Relaxed crystal structures

BiSbSe2S (P-6m2), relaxed in r2SCAN+D4:
{"group": "P-6m2", "cell": {"a": 4.031, "c": 21}, "sites": [["Se", "2g", 0, 0, 0.089], ["Bi", "2h", "1/3", "2/3", 0.1658], ["S", "2i", "2/3", "1/3", 0.254], ["Sb", "2g", 0, 0, 0.3373], ["Se", "2h", "1/3", "2/3", 0.4104]]}

BiSbSe3 (Pnma), relaxed in optB86b-vdW:
{"group": "Pnma", "cell": {"a": 11.749, "b": 4.08, "c": 11.573}, "sites": [["Bi", "4c", 0.4969, 0.25, 0.1673], ["Sb", "4c", 0.1522, 0.25, 0.9553], ["Se", "4c", 0.9435, 0.25, 0.8698], ["Se", "4c", 0.6288, 0.25, 0.943], ["Se", "4c", 0.7862, 0.25, 0.1973]]}

BiAsSe3 (P21/c), relaxed in r2SCAN+D4:
{"group": "P2_1/n", "cell": {"a": 12.885, "b": 10.11, "c": 4.241, "beta": 87.8}, "sites": [["Bi", "4e", 0.2436, 0.1665, 0.9545], ["As", "4e", 0.4726, 0.315, 0.3717], ["Se", "4e", 0.3925, 0.1053, 0.4806], ["Se", "4e", 0.3403, 0.4044, 1.0326], ["Se", "4e", 0.107, 0.2923, 0.538]]}

BiAsSe3 (C2/m), relaxed in r2SCAN+D4:
{"group": "C2/m", "cell": {"a": 13.818, "b": 3.928, "c": 10.136, "beta": 98.24}, "sites": [["Bi", "4i", 0.1908, 0, 0.1355], ["As", "4i", 0.6195, 0, 0.4453], ["Se", "4i", 0.0315, 0, 0.3136], ["Se", "4i", 0.7709, 0, 0.3526], ["Se", "4i", 0.3806, 0, 0.0555]]}

BiSbSe2S (C2/m), relaxed in r2SCAN+D4:
{"group": "C2/m", "cell": {"a": 14.089, "b": 4.023, "c": 10.066, "beta": 98.56}, "sites": [["Bi", "4i", 0.1927, 0, 0.1296], ["Sb", "4i", 0.6108, 0, 0.4466], ["Se", "4i", 0.0253, 0, 0.2912], ["Se", "4i", 0.7716, 0, 0.3465], ["S", "4i", 0.3679, 0, 0.0455]]}

BiSbTeS2 (Pnma), relaxed in r2SCAN+D4:
{"group": "Pnma", "cell": {"a": 11.747, "b": 4.073, "c": 11.597}, "sites": [["Bi", "4c", 0.481, 0.25, 0.1573], ["Sb", "4c", 0.1565, 0.25, 0.9391], ["Te", "4c", 0.9279, 0.25, 0.8662], ["S", "4c", 0.6229, 0.25, 0.9491], ["S", "4c", 0.794, 0.25, 0.2012]]}

BiSbSe3 (P21/c), relaxed in r2SCAN+D4:
{"group": "P2_1/n", "cell": {"a": 13.397, "b": 10.227, "c": 4.193, "beta": 89.19}, "sites": [["Bi", "4e", 0.2532, 0.1696, 0.9539], ["Sb", "4e", 0.4815, 0.3249, 0.4057], ["Se", "4e", 0.3948, 0.1021, 0.4881], ["Se", "4e", 0.34, 0.4098, 0.0148], ["Se", "4e", 0.1149, 0.2908, 0.5249]]}

BiTaSeS2 (Pma2), relaxed in r2SCAN+D4:
{"group": "Pma2", "cell": {"a": 6.484, "b": 11.685, "c": 5.833}, "sites": [["Ta", "2c", 0.25, -0.0019, 0], ["Ta", "2a", 0, 0, 0.5078], ["S", "2c", 0.25, 0.1305, 0.3314], ["S", "2c", 0.25, 0.8673, 0.3364], ["S", "4d", 0.0004, 0.1351, 0.8358], ["Bi", "2c", 0.25, 0.3548, 0.0698], ["Bi", "2c", 0.25, 0.6353, 0.5605], ["Se", "2c", 0.25, 0.5953, 0.0794], ["Se", "2c", 0.25, 0.3963, 0.572]]}
